Relaxed point defects in LiGeS2 (P-1)

Each is one defect in a periodic cell, named by the atoms that it adds and removes. Nearby atoms may have rearranged, and its site needn't be the most stable one. Unless it was free, the lattice is the bulk crystal's, which may come from another functional.

One Ge vacancy (Ge17Li18S36, charge +2), relaxed in r2SCAN:
71
Lattice="0.7821 5.6745 9.7198 9.9282 -7.8347 -0.0368 10.0024 7.8282 -0.1209" pbc="T T T"
Li 9.952 7.782 -0.083
Li 6.545 -0.286 -0.015
S 7.891 6.097 0.618
S 5.556 2.608 0.677
S 8.889 -5.426 0.817
Ge 10.158 1.873 0.835
S 12.243 2.495 0.78
Ge 16.831 1.817 0.88
Ge 3.516 1.88 0.863
S 10.771 -2.067 0.975
S 4.19 -2.021 1.013
Li 8.374 -3.076 1.709
Li 11.636 4.762 1.721
S 14.342 -0.935 1.79
Ge 16.405 -0.339 1.801
Ge 3.152 -0.251 1.946
Ge 9.768 -0.263 1.877
Li 4.756 4.462 2.151
S 7.665 -0.639 2.318
S 8.944 3.089 2.312
S 11.046 7.22 2.251
S 15.603 2.991 2.379
S 2.39 3.108 2.415
Li 20.042 1.753 2.946
Li 6.66 1.723 3.025
Li 13.125 1.894 3.072
S 10.909 0.232 3.793
S 7.513 7.825 3.83
S 4.276 0.19 3.864
S 12.69 4.232 4.074
S 9.391 -3.507 4.239
S 6.109 4.187 4.201
Ge 16.267 1.896 4.272
Ge 2.973 1.991 4.341
Ge 9.566 2.028 4.251
Li 11.954 6.774 4.731
Li 8.712 -1.019 4.763
Li 5.526 6.582 4.968
Ge 17.699 3.626 5.222
Ge 10.978 3.676 5.294
Ge 4.4 3.602 5.405
S 11.243 9.248 5.393
S 7.915 1.36 5.484
S 14.644 1.445 5.615
S 16.273 5.312 5.808
S 3.135 5.466 5.79
S 9.772 5.542 5.755
Li 13.849 3.987 6.223
Li 0.883 3.959 6.51
Li 7.323 3.781 6.567
S 11.626 2.6 7.221
S 4.972 2.53 7.336
S 13.037 6.284 7.254
S 9.568 -1.557 7.357
S 18.18 2.63 7.352
S 6.36 6.201 7.362
Ge 17.494 5.949 7.566
Ge 4.223 5.938 7.735
Ge 10.918 5.963 7.669
Li 12.311 8.844 7.74
Li 9.191 1.048 7.753
Li 6.052 8.568 7.828
S 13.062 -0.151 8.612
S 9.902 7.761 8.56
Ge 10.467 3.848 8.723
S 17.223 3.825 8.732
S 16.343 7.497 8.673
S 8.384 3.234 8.819
Ge 3.816 3.825 8.786
S 11.717 11.142 8.751
Li 14.164 6.252 9.53

One Ge vacancy (Ge17Li18S36, charge -2), relaxed in r2SCAN:
71
Lattice="0.7821 5.6745 9.7198 9.9282 -7.8347 -0.0368 10.0024 7.8282 -0.1209" pbc="T T T"
Li 9.727 7.605 -0.059
Li 13.604 0.247 -0.031
S 9.004 -5.579 0.565
S 12.299 2.393 0.718
Ge 16.873 1.872 0.802
S 5.687 2.404 0.809
S 4.192 -1.908 0.936
Ge 10.238 1.755 0.867
Ge 3.574 1.933 0.884
S 7.635 5.87 0.875
S 10.74 -2.163 0.968
Li 11.782 4.696 1.717
Li 7.973 -3.308 1.774
Li 5.114 4.88 1.822
Ge 9.759 -0.373 1.905
Ge 3.117 -0.192 1.912
S 15.806 3.408 1.873
Ge 16.642 -0.181 2.03
S 12.326 -4.672 2.343
S 7.642 -0.699 2.296
S 9.041 2.98 2.349
S 11.073 7.149 2.281
S 14.498 -0.489 2.438
Li 19.627 1.5 3.035
Li 6.645 1.756 3.116
Li 14.132 2.098 3.073
S 4.276 0.267 3.833
S 8 7.683 3.797
S 10.837 0.014 3.851
S 8.764 -4.122 4.148
S 6.162 4.225 4.128
S 12.766 4.225 4.093
Ge 9.627 1.893 4.288
Ge 2.983 2.09 4.311
Li 8.433 -1.437 4.723
Li 12.02 6.744 4.723
Li 5.874 7.141 4.826
S 15.274 1.932 5.344
Ge 17.06 3.213 5.321
Ge 11.069 3.582 5.267
Ge 4.428 3.747 5.317
S 11.315 9.272 5.402
S 7.907 1.388 5.491
S 13.127 -2.214 5.69
S 16.194 5.344 5.682
S 9.795 5.425 5.732
Li 20.211 3.681 6.296
Li 7.402 3.929 6.461
Li 14.07 3.983 6.544
S 9.538 -1.681 7.086
S 18.113 2.415 7.231
S 11.7 2.563 7.214
S 12.999 6.349 7.214
S 5.003 2.682 7.269
S 6.411 6.369 7.288
Ge 17.456 5.826 7.497
Ge 10.93 5.9 7.655
Ge 4.291 6.051 7.655
Li 15.795 1.083 7.784
Li 12.337 8.817 7.803
Li 8.955 0.814 7.872
S 16.436 7.52 8.532
S 13.27 0.031 8.554
S 9.859 7.633 8.636
S 8.381 3.278 8.748
Ge 10.484 3.778 8.701
Ge 17.107 3.807 8.707
Ge 3.806 3.943 8.718
S 11.738 11.153 8.736
S 14.992 3.377 8.971
Li 7.377 5.63 9.667

One Ge vacancy (Ge17Li18S36, charge -4), relaxed in r2SCAN:
71
Lattice="0.7821 5.6745 9.7198 9.9282 -7.8347 -0.0368 10.0024 7.8282 -0.1209" pbc="T T T"
Li 13.626 0.201 -0.062
Li 6.637 -0.013 -0.05
S 8.987 -5.535 0.537
S 12.318 2.371 0.735
Ge 16.865 1.902 0.808
Ge 10.255 1.741 0.884
Ge 3.593 1.882 0.92
S 5.703 2.349 0.865
S 7.68 5.964 0.889
S 10.759 -2.133 0.959
S 4.184 -1.962 0.956
Li 11.748 4.696 1.691
Li 5.195 4.879 1.742
Li 8.216 -3.358 1.923
Ge 9.758 -0.377 1.936
Ge 3.119 -0.234 1.946
Ge 16.624 -0.134 2.024
S 15.934 3.362 2.152
S 7.642 -0.671 2.306
S 11.05 7.166 2.26
S 14.497 -0.507 2.408
S 9.08 3.002 2.361
S 2.355 3.087 2.379
Li 19.734 1.752 2.969
Li 6.675 1.723 3.168
Li 14.043 2.025 3.308
S 10.874 0.032 3.852
S 4.249 0.232 3.884
S 7.869 8.057 3.877
S 9.234 -3.877 4.023
S 12.767 4.323 4.039
S 6.125 4.161 4.095
Ge 9.699 1.924 4.3
Ge 2.944 2.067 4.338
Li 8.443 -1.749 4.728
Ge 17.033 2.875 4.689
Li 12.033 6.749 4.747
Li 15.524 -0.383 4.831
Ge 11.153 3.602 5.278
Ge 4.401 3.739 5.318
S 11.31 9.202 5.444
S 7.973 1.494 5.518
S 14.635 1.657 5.565
S 16.195 5.456 5.603
S 13.16 -2.196 5.705
S 9.821 5.422 5.733
Li 19.958 3.634 6.167
Li 7.416 3.952 6.449
Li 14.278 3.865 6.463
S 9.506 -1.669 7.142
S 11.743 2.591 7.241
S 13.015 6.34 7.228
S 5.002 2.671 7.263
S 6.449 6.338 7.314
S 8.127 10.145 7.307
Ge 17.378 5.799 7.415
Li 15.759 1.217 7.591
Ge 10.946 5.906 7.67
Ge 4.33 6.06 7.666
Li 12.317 8.803 7.801
Li 8.883 0.787 7.865
S 13.249 -0.03 8.622
Ge 17.137 3.763 8.632
S 16.406 7.54 8.584
Ge 10.485 3.784 8.694
Ge 3.816 3.944 8.72
S 9.881 7.643 8.652
S 11.755 11.138 8.745
S 8.375 3.309 8.76
S 15.019 3.367 9.028
Li 20.377 5.465 9.501

One Ge vacancy (Ge17Li18S36, charge +1, atomic moments summing to 0.7 μB), relaxed in r2SCAN:
71
Lattice="0.7821 5.6745 9.7198 9.9282 -7.8347 -0.0368 10.0024 7.8282 -0.1209" pbc="T T T"
Li 9.936 7.785 -0.08
Li 6.442 -0.547 0.009
S 5.526 2.776 0.667
S 7.695 6.013 0.694
S 8.872 -5.48 0.804
Ge 10.177 1.858 0.846
Ge 3.53 1.953 0.849
S 12.259 2.477 0.816
Ge 16.796 1.784 0.85
S 10.751 -2.08 0.97
S 4.268 -1.943 0.973
Li 11.609 4.766 1.705
Li 8.39 -3.15 1.782
Ge 9.741 -0.277 1.871
Ge 16.375 -0.333 1.867
Ge 3.213 -0.191 1.932
S 14.268 -0.795 2.008
Li 4.725 4.59 2.169
S 11.118 7.24 2.247
S 7.633 -0.636 2.284
S 15.57 3.013 2.299
S 8.959 3.077 2.322
S 2.384 3.137 2.422
Li 6.65 1.782 2.95
Li 20.027 1.844 2.964
Li 13.197 1.788 3.095
S 10.866 0.191 3.801
S 4.351 0.255 3.843
S 7.526 7.891 3.847
S 9.376 -3.532 4.141
S 12.687 4.223 4.057
Ge 16.245 1.961 4.215
S 6.12 4.259 4.21
Ge 3.016 2.03 4.333
Ge 9.559 2.008 4.269
Li 11.968 6.758 4.698
Li 8.641 -1.092 4.788
Li 5.51 6.682 4.985
Ge 17.735 3.55 5.207
Ge 10.993 3.661 5.295
Ge 4.406 3.668 5.405
S 11.305 9.239 5.38
S 7.884 1.356 5.467
S 14.642 1.45 5.577
S 13.071 -2.311 5.759
S 16.318 5.27 5.811
S 9.781 5.534 5.753
Li 13.899 3.99 6.195
Li 7.333 3.828 6.547
Li 0.669 3.785 6.604
S 8.461 10.278 7.07
S 11.679 2.619 7.217
S 4.981 2.581 7.329
S 13.048 6.277 7.265
S 9.561 -1.646 7.374
S 6.356 6.236 7.435
Ge 17.49 5.8 7.637
Ge 4.206 5.993 7.745
Ge 10.927 5.956 7.673
Li 6.397 8.684 7.709
Li 12.306 8.837 7.747
Li 9.028 0.897 7.815
S 12.993 -0.156 8.649
S 16.395 7.517 8.608
S 9.944 7.772 8.563
Ge 10.475 3.827 8.706
S 8.403 3.176 8.768
Ge 3.818 3.866 8.78
S 11.743 11.109 8.813
S 17.018 3.902 8.866
Li 14.226 6.268 9.55

One Ge vacancy (Ge17Li18S36, charge -1, atomic moments summing to 0.7 μB), relaxed in r2SCAN:
71
Lattice="0.7821 5.6745 9.7198 9.9282 -7.8347 -0.0368 10.0024 7.8282 -0.1209" pbc="T T T"
Li 13.512 0.218 -0.094
Li 9.794 7.574 -0.064
Li 6.607 -0.049 -0.047
S 8.992 -5.594 0.573
S 12.302 2.37 0.716
Ge 16.87 1.933 0.775
S 5.698 2.414 0.801
S 4.232 -1.921 0.924
Ge 10.23 1.755 0.864
Ge 3.592 1.918 0.882
S 7.644 5.944 0.872
S 10.751 -2.159 0.974
Li 11.765 4.676 1.711
Li 7.973 -3.23 1.786
Li 5.067 4.831 1.826
Ge 9.756 -0.372 1.905
Ge 3.154 -0.21 1.924
S 15.785 3.418 1.9
Ge 16.626 -0.199 2.081
S 12.338 -4.688 2.333
S 7.636 -0.696 2.298
S 9.038 2.991 2.338
S 11.094 7.15 2.259
S 14.492 -0.469 2.425
Li 6.654 1.762 3.105
Li 14.004 2.122 3.079
Li 9.787 9.333 3.103
S 4.291 0.25 3.848
S 8.004 7.716 3.814
S 10.825 0.017 3.855
S 8.744 -4.133 4.132
S 12.755 4.228 4.081
S 6.161 4.258 4.117
Ge 9.616 1.901 4.277
Ge 3.003 2.084 4.307
Li 8.434 -1.377 4.719
Li 12.025 6.739 4.728
Li 5.875 7.122 4.886
S 15.289 1.944 5.307
Ge 17.063 3.233 5.337
Ge 11.061 3.578 5.26
Ge 4.436 3.751 5.312
S 11.32 9.277 5.387
S 7.892 1.403 5.482
S 13.129 -2.216 5.693
S 9.782 5.414 5.732
S 16.193 5.364 5.695
Li 20.248 3.669 6.316
Li 7.408 3.916 6.471
Li 14.042 3.992 6.527
S 9.541 -1.669 7.088
S 18.111 2.43 7.25
S 11.696 2.556 7.206
S 12.986 6.332 7.207
S 5.018 2.666 7.258
S 6.414 6.365 7.298
Ge 17.467 5.832 7.499
Ge 10.912 5.892 7.654
Ge 4.293 6.038 7.661
Li 8.989 0.847 7.809
Li 15.8 1.068 7.796
Li 12.342 8.795 7.793
S 13.253 0.002 8.57
S 16.416 7.508 8.563
S 9.856 7.63 8.633
Ge 10.492 3.766 8.706
Ge 17.085 3.822 8.707
Ge 3.823 3.919 8.71
S 11.754 11.127 8.737
S 8.391 3.244 8.774
S 14.983 3.366 8.971

One Ge vacancy (Ge17Li18S36, charge -3, atomic moments summing to 0.6 μB), loosely relaxed in r2SCAN:
71
Lattice="0.7821 5.6745 9.7198 9.9282 -7.8347 -0.0368 10.0024 7.8282 -0.1209" pbc="T T T"
Li 6.643 -0.005 -0.052
Li 13.622 0.209 -0.066
S 8.985 -5.54 0.536
S 12.329 2.374 0.734
Ge 16.869 1.894 0.811
Ge 10.263 1.749 0.882
Ge 3.593 1.891 0.909
S 5.702 2.369 0.854
S 7.67 5.971 0.888
S 10.747 -2.152 0.973
S 4.185 -1.968 0.958
Li 11.735 4.697 1.686
Li 5.167 4.879 1.764
Li 8.193 -3.333 1.862
Ge 9.767 -0.368 1.933
Ge 3.124 -0.232 1.937
Ge 16.621 -0.13 2.035
S 15.95 3.344 2.206
S 7.653 -0.681 2.312
S 11.054 7.169 2.262
S 14.498 -0.497 2.443
S 9.07 2.996 2.353
S 2.362 3.097 2.381
Li 19.773 1.682 2.934
Li 6.66 1.738 3.158
Li 13.994 2.045 3.213
S 10.86 0.049 3.863
S 4.266 0.231 3.866
S 7.88 8.096 3.891
S 12.745 4.285 4.045
S 9.076 -3.973 4.069
S 6.151 4.196 4.096
Ge 9.651 1.925 4.306
Ge 2.975 2.069 4.331
Li 8.407 -1.701 4.719
Ge 16.997 2.833 4.714
Li 12.04 6.751 4.743
Li 15.576 -0.462 4.84
Ge 11.102 3.61 5.273
Ge 4.427 3.748 5.31
S 11.331 9.224 5.435
S 7.927 1.469 5.515
S 14.913 1.806 5.488
S 16.192 5.395 5.594
S 13.159 -2.201 5.705
S 9.802 5.44 5.744
Li 19.996 3.615 6.226
Li 7.421 3.939 6.455
Li 14.224 3.971 6.52
S 9.498 -1.675 7.117
S 11.72 2.585 7.223
S 13.017 6.335 7.223
S 5.006 2.677 7.263
S 6.434 6.35 7.304
S 8.122 10.148 7.268
Ge 17.378 5.793 7.412
Li 15.802 1.176 7.688
Ge 10.945 5.907 7.672
Ge 4.319 6.043 7.677
Li 8.899 0.784 7.845
Li 12.335 8.803 7.802
S 13.268 -0.005 8.597
Ge 17.132 3.762 8.628
S 16.396 7.532 8.589
Ge 10.487 3.782 8.702
Ge 3.811 3.928 8.728
S 9.889 7.645 8.653
S 8.379 3.296 8.764
S 11.747 11.129 8.752
S 15.015 3.368 9.028
Li 20.375 5.451 9.51

One S vacancy (Ge18Li18S35, charge +2), loosely relaxed in r2SCAN:
71
Lattice="0.7821 5.6745 9.7198 9.9282 -7.8347 -0.0368 10.0024 7.8282 -0.1209" pbc="T T T"
Li 13.048 -0.151 0.036
S 12.209 2.294 0.616
S 10.976 -1.958 0.84
Ge 10.11 1.756 0.826
Ge 16.905 1.765 0.761
S 5.674 2.289 0.754
S 8.988 -5.465 0.931
Ge 3.559 1.795 0.892
S 4.296 -2.009 0.996
S 7.455 5.684 1.1
Li 8.139 -3.09 1.335
Li 11.663 4.638 1.653
Ge 9.804 -0.362 1.928
Ge 16.392 -0.333 1.885
Li 4.934 4.608 1.855
Ge 3.172 -0.311 1.978
S 15.694 3.055 2.204
S 11.079 7.079 2.236
S 12.381 -4.69 2.277
S 8.983 3.027 2.309
S 7.781 -0.929 2.476
S 14.33 -0.559 2.515
Li 13.205 1.822 2.821
Li 10.032 9.171 2.979
Li 6.639 1.722 3.117
S 10.97 0.182 3.805
S 7.703 7.939 3.791
S 4.185 0.209 3.942
Ge 16.519 2.004 3.97
S 12.783 4.16 4.008
S 6.092 4.161 4.115
Ge 9.645 1.992 4.232
Ge 2.907 2.082 4.279
Li 12.066 6.623 4.639
Li 5.534 6.463 4.762
Li 8.578 -0.867 4.908
Ge 11.075 3.638 5.233
S 11.063 9.593 5.256
Ge 4.397 3.619 5.359
S 7.936 1.441 5.453
S 9.759 5.467 5.642
S 15.11 2.003 5.738
Ge 17.043 3.348 5.759
S 3.126 5.468 5.795
S 16.414 5.49 5.787
Li 7.407 3.954 6.456
Li 13.937 4.25 6.52
Li 0.948 3.991 6.73
S 12.939 6.504 7.078
S 9.694 -1.547 7.187
S 11.752 2.638 7.17
S 6.363 6.377 7.185
S 5.05 2.569 7.276
S 8.354 10.396 7.444
Ge 10.881 6.012 7.543
Ge 17.637 5.937 7.667
Ge 4.285 5.962 7.684
Li 8.98 1.023 7.757
Li 12.275 8.869 7.786
Li 6.074 8.745 8.057
S 16.654 7.769 8.52
S 13.095 -0.19 8.644
Ge 10.585 3.899 8.628
S 9.74 7.643 8.604
S 8.477 3.344 8.762
Ge 3.933 3.843 8.767
Ge 17.117 3.876 8.85
S 11.825 11.164 8.809
S 15.01 3.386 8.877
Li 10.973 -1.939 9.549
Li 7.428 5.675 9.57

One S vacancy (Ge18Li18S35, charge -2), relaxed in r2SCAN:
71
Lattice="0.7821 5.6745 9.7198 9.9282 -7.8347 -0.0368 10.0024 7.8282 -0.1209" pbc="T T T"
Li 12.756 -0.029 -0.085
Li 9.958 7.716 -0.059
Li 6.478 -0.533 0.139
Ge 10.044 2.166 0.488
S 10.854 -1.786 0.761
Ge 16.874 1.82 0.82
S 12.311 2.345 0.835
S 5.645 2.402 0.8
S 8.98 -5.51 0.877
Ge 3.561 1.846 0.924
S 7.575 5.786 0.922
S 4.297 -1.961 0.982
Li 8.592 -2.976 1.527
Ge 9.795 0.008 1.7
Li 5.138 4.661 1.819
Ge 16.436 -0.311 1.863
Li 11.621 4.5 1.925
Ge 3.153 -0.285 1.981
S 14.378 -0.769 2.345
S 7.74 -0.625 2.302
S 15.644 3.019 2.288
S 11.079 7.1 2.27
S 2.363 3.091 2.389
S 9.082 3.1 2.445
Li 13.257 1.612 3.021
Li 19.925 1.705 3.051
Li 6.851 1.754 3.058
S 10.969 0.135 3.685
S 7.67 8.017 3.809
S 4.268 0.191 3.896
S 12.868 4.273 4.147
S 9.42 -3.608 4.18
Ge 16.263 1.99 4.231
S 6.13 4.17 4.219
Ge 2.95 2.005 4.33
Ge 9.772 1.952 4.268
Li 8.737 -1.083 4.644
Li 5.424 6.724 4.822
Li 12.06 6.649 4.854
Ge 17.711 3.646 5.244
Ge 11.123 3.626 5.286
S 14.588 1.338 5.425
Ge 4.398 3.62 5.381
S 11.267 9.231 5.404
S 8.073 1.35 5.504
S 9.672 5.293 5.511
S 16.491 5.522 5.693
S 3.13 5.469 5.813
Li 7.585 3.859 6.414
Li 0.713 3.85 6.619
Li 13.829 4.119 6.623
S 18.306 2.571 7.199
S 4.965 2.542 7.328
S 11.663 2.744 7.288
S 6.374 6.306 7.33
S 12.738 6.36 7.285
S 9.753 -1.573 7.363
Ge 10.418 6.51 7.496
Ge 17.638 5.974 7.604
Ge 4.279 5.958 7.719
Li 9.144 1.039 7.828
Li 15.621 0.989 7.798
Li 12.827 8.686 8.019
Ge 10.413 4.213 8.535
S 16.636 7.759 8.537
S 13.153 -0.119 8.634
Ge 17.134 3.864 8.653
S 8.426 3.231 8.804
S 15.045 3.323 8.755
Ge 3.843 3.849 8.794
S 11.778 11.071 8.81

One S vacancy (Ge18Li18S35, charge -1, atomic moments summing to 0.7 μB), relaxed in r2SCAN:
71
Lattice="0.7821 5.6745 9.7198 9.9282 -7.8347 -0.0368 10.0024 7.8282 -0.1209" pbc="T T T"
Li 12.992 -0.147 -0.056
Li 9.935 7.723 -0.069
Li 6.445 -0.498 0.135
Ge 10.104 1.968 0.532
S 12.303 2.322 0.736
Ge 16.847 1.83 0.81
S 5.645 2.399 0.803
S 8.954 -5.508 0.87
S 10.891 -1.895 0.865
Ge 3.556 1.85 0.913
S 7.556 5.807 0.919
S 4.281 -1.957 0.963
Li 8.543 -3.074 1.657
Ge 9.808 -0.115 1.791
Li 11.568 4.549 1.832
Li 5.108 4.663 1.822
Ge 16.407 -0.296 1.852
Ge 3.14 -0.278 1.962
S 11.06 7.123 2.247
S 7.746 -0.66 2.341
S 14.335 -0.734 2.315
S 15.623 3.038 2.28
S 9.077 3.116 2.313
S 2.366 3.089 2.389
Li 13.265 1.622 3.031
Li 19.94 1.694 3.044
Li 6.775 1.768 3.055
S 10.961 0.231 3.744
S 17.559 0.177 3.767
S 4.273 0.19 3.874
S 12.784 4.289 4.1
S 9.426 -3.607 4.183
Ge 16.26 2.006 4.215
Ge 9.693 2.051 4.233
S 6.14 4.234 4.191
Ge 2.973 2.014 4.322
Li 8.722 -1.072 4.727
Li 5.395 6.749 4.82
Li 12.074 6.72 4.828
Ge 17.709 3.65 5.238
Ge 11.059 3.721 5.295
S 14.573 1.394 5.422
Ge 4.414 3.65 5.351
S 11.304 9.23 5.417
S 8.007 1.421 5.458
S 9.724 5.49 5.703
S 16.464 5.512 5.679
S 13.055 -2.35 5.757
Li 7.508 3.936 6.479
Li 13.915 3.971 6.518
Li 0.718 3.865 6.608
S 18.296 2.576 7.194
S 11.656 2.693 7.234
S 9.708 -1.538 7.338
S 4.984 2.576 7.304
S 6.363 6.303 7.34
S 12.93 6.302 7.266
Ge 17.598 5.975 7.596
Ge 4.257 5.968 7.71
Ge 10.729 6.325 7.703
Li 9.079 1.007 7.811
Li 15.615 0.981 7.805
Li 12.865 8.735 7.907
S 16.597 7.764 8.53
S 13.148 -0.104 8.625
Ge 17.124 3.863 8.649
Ge 10.492 4.058 8.635
S 8.455 3.243 8.835
S 15.035 3.31 8.759
Ge 3.827 3.855 8.775
S 11.768 11.049 8.797

One interstitial Ge atom (Ge19Li18S36, charge +4), loosely relaxed in r2SCAN:
73
Lattice="0.7821 5.6745 9.7198 9.9282 -7.8347 -0.0368 10.0024 7.8282 -0.1209" pbc="T T T"
S 8.942 -6.201 -0.036
Li 9.815 6.996 0.457
Ge 16.751 1.659 0.63
S 12.377 2.311 0.735
Ge 10.285 1.792 0.815
Ge 3.479 1.851 0.896
S 5.523 2.551 0.866
S 7.55 5.769 0.908
S 10.685 -2.214 1.018
S 4.144 -2.067 1.124
Li 6.647 -2.359 1.171
Li 11.788 4.551 1.797
Ge 16.362 -0.375 1.854
Ge 9.733 -0.306 1.885
Li 4.898 4.725 1.93
Ge 3.141 -0.266 2.046
S 7.569 -0.418 2.119
S 16.184 3.179 2.142
S 9.096 3.099 2.214
Ge 9.917 -4.289 2.288
S 14.271 -0.68 2.257
S 2.448 3.201 2.489
S 11.13 6.959 2.476
Li 13.182 1.566 3.14
Li 6.612 1.97 3.065
S 10.798 0.143 3.84
S 7.589 7.909 3.791
S 4.324 0.261 3.905
Ge 16.484 2.05 4.149
S 12.788 4.108 4.125
Ge 9.57 2.043 4.168
S 6.073 4.357 4.189
S 9.695 -3.212 4.385
Li 9.974 7.735 4.387
Li 8.189 -0.787 4.452
Ge 2.994 2.026 4.452
Li 15.27 -1.03 4.8
Li 12.616 6.454 4.844
Ge 17.911 3.686 5.237
S 7.8 1.487 5.297
S 14.738 1.548 5.297
Ge 11.018 3.622 5.258
Ge 4.415 3.723 5.42
S 16.587 5.531 5.56
S 11.339 9.279 5.584
S 9.743 5.459 5.779
S 13.007 -2.33 5.863
Li 13.985 3.792 6.427
Li 7.315 4.132 6.503
Li 1.042 3.75 6.726
S 11.522 2.478 7.194
S 18.517 2.696 7.17
Li 9.084 1.335 7.306
S 5.052 2.645 7.337
S 13.008 6.216 7.278
S 6.33 6.45 7.295
Ge 17.378 5.975 7.598
S 9.529 -1.084 7.659
Ge 10.905 5.886 7.684
Li 15.511 1.02 7.758
Ge 4.256 6.007 7.778
Li 12.575 8.747 7.869
S 13.116 -0.045 8.632
Ge 17.167 3.802 8.613
S 9.864 7.644 8.618
S 16.18 7.57 8.589
S 8.3 3.142 8.692
S 15.075 3.325 8.684
Ge 10.382 3.732 8.697
Ge 3.888 3.87 8.836
S 11.826 11.036 8.854
Li 14.223 5.785 9.542
Li 7.604 6.451 9.478

One interstitial Ge atom (Ge19Li18S36, charge -2), relaxed in r2SCAN:
73
Lattice="0.7821 5.6745 9.7198 9.9282 -7.8347 -0.0368 10.0024 7.8282 -0.1209" pbc="T T T"
Li 13.051 -0.242 0.049
Li 9.788 7.4 -0.04
S 8.999 -5.875 0.438
Ge 16.886 1.709 0.636
S 11.025 -1.868 0.81
S 12.431 2.26 0.835
S 5.697 2.584 0.922
Ge 3.651 1.893 0.992
S 7.5 5.801 0.962
S 4.236 -2.03 1.141
Ge 10.322 1.789 1.097
Li 7.251 -2.682 1.506
Ge 16.376 -0.291 1.847
Li 11.699 4.63 1.817
Li 5.016 4.799 1.843
S 7.627 -0.362 2.092
Ge 9.842 -0.382 2.105
Ge 3.205 -0.235 2.053
S 15.789 3.045 2.139
S 9.21 3.32 2.289
S 11.105 7.189 2.285
S 14.307 -0.662 2.398
S 2.419 3.11 2.471
Li 19.855 1.612 2.601
S 8.906 -3.81 2.898
Li 13.575 2.009 3.073
Li 6.932 2.116 3.151
S 17.636 0.18 3.671
S 4.251 0.249 4.011
S 10.563 -0.962 4.139
Ge 9.876 1.909 4.115
S 12.827 4.376 4.118
Ge 16.532 2.128 4.184
S 6.112 4.321 4.233
Ge 10.585 -3.282 4.385
Ge 2.936 2.08 4.45
Li 8.049 -0.659 4.553
Li 15.34 -0.96 4.79
Li 12.057 6.743 4.822
Ge 18.216 3.696 5.011
Ge 11.025 3.721 5.194
S 14.757 1.555 5.336
S 8.067 1.587 5.436
Ge 4.431 3.72 5.459
S 16.678 5.42 5.494
S 11.225 9.205 5.461
S 9.816 5.635 5.741
S 3.292 5.623 5.949
Li 7.522 3.907 6.505
Li 13.992 3.877 6.451
Li 10.334 11.135 6.967
S 11.724 2.613 7.141
S 9.831 -1.978 7.337
S 13.048 6.334 7.298
S 5.109 2.653 7.372
S 6.498 6.391 7.404
Ge 17.68 5.739 7.498
S 8.138 9.997 7.509
Li 15.79 1.125 7.686
Ge 10.943 5.927 7.669
Li 9.047 0.866 7.759
Ge 4.409 6.025 7.859
Li 12.462 8.666 8.006
S 16.666 7.601 8.342
Ge 17.084 3.705 8.647
S 13.282 -0.042 8.706
Ge 10.566 3.79 8.664
S 8.495 3.153 8.8
S 14.947 3.346 8.829
S 9.961 7.597 8.807
Ge 3.941 3.871 8.875
S 11.9 10.962 8.926
Li 7.76 6.433 9.581

One interstitial Ge atom (Ge19Li18S36, charge -4), loosely relaxed in r2SCAN:
73
Lattice="0.7821 5.6745 9.7198 9.9282 -7.8347 -0.0368 10.0024 7.8282 -0.1209" pbc="T T T"
Li 12.919 -0.195 -0.1
S 10.883 -1.907 0.541
S 8.947 -5.233 0.784
Ge 10.137 1.729 0.834
S 12.28 2.19 0.783
S 4.13 -2.222 0.86
Ge 16.875 1.921 0.907
S 5.558 2.315 0.928
S 7.54 5.876 1.027
Ge 3.529 1.455 1.237
Li 11.734 4.591 1.278
Li 7.97 -3.104 1.65
S 10.787 6.99 1.708
Ge 9.739 -0.438 1.756
Li 5.25 4.781 1.812
S 7.642 -0.765 2.244
S 15.718 3.34 2.207
Ge 16.694 -0.112 2.273
Ge 3.038 -0.762 2.404
S 9.054 2.895 2.416
S 14.539 -0.614 2.458
S 2.316 2.962 2.452
Li 13.389 1.812 3.039
Li 19.862 2.011 3.031
Li 6.61 1.976 3.272
S 10.898 -0.216 3.68
S 12.765 4.261 3.919
S 8.428 7.822 3.97
Ge 16.165 1.902 4.073
S 9.281 -3.596 4.221
Ge 9.798 1.699 4.21
S 6.107 4.401 4.191
Ge 10.54 6.746 4.157
S 4.75 0.752 4.348
Ge 3.049 2.134 4.426
Li 8.594 -1.185 4.705
Li 15.07 -0.858 4.931
Li 13.551 6.553 4.972
Ge 11.152 3.413 5.109
S 9.361 4.705 5.085
Ge 17.512 3.594 5.225
Ge 4.347 3.881 5.339
S 14.421 1.593 5.42
S 8.073 1.255 5.461
S 11.33 9.332 5.465
S 16.391 5.564 5.743
S 13.031 -2.103 5.825
Li 7.45 3.642 6.319
Li 10.463 -3.963 6.565
Li 13.926 3.838 6.66
Ge 10.772 6.432 7.033
S 5.087 2.741 7.167
S 11.661 2.672 7.174
S 18.216 2.668 7.233
S 9.659 -1.5 7.323
S 13.08 6.291 7.308
S 6.281 6.596 7.315
Ge 17.55 6.026 7.642
Ge 4.231 6.067 7.799
Li 12.476 8.725 7.818
Li 8.976 1.13 7.922
Li 15.545 0.969 8.268
Ge 10.428 4.249 8.309
S 16.588 7.806 8.604
S 11.833 11.005 8.568
S 8.38 3.485 8.665
Ge 3.884 3.87 8.701
S 9.836 7.904 8.733
Ge 17.144 3.943 8.774
S 13.064 -0.197 8.922
S 15.047 3.346 8.906
Li 10.874 -1.555 9.522
Li 7.481 5.893 9.557
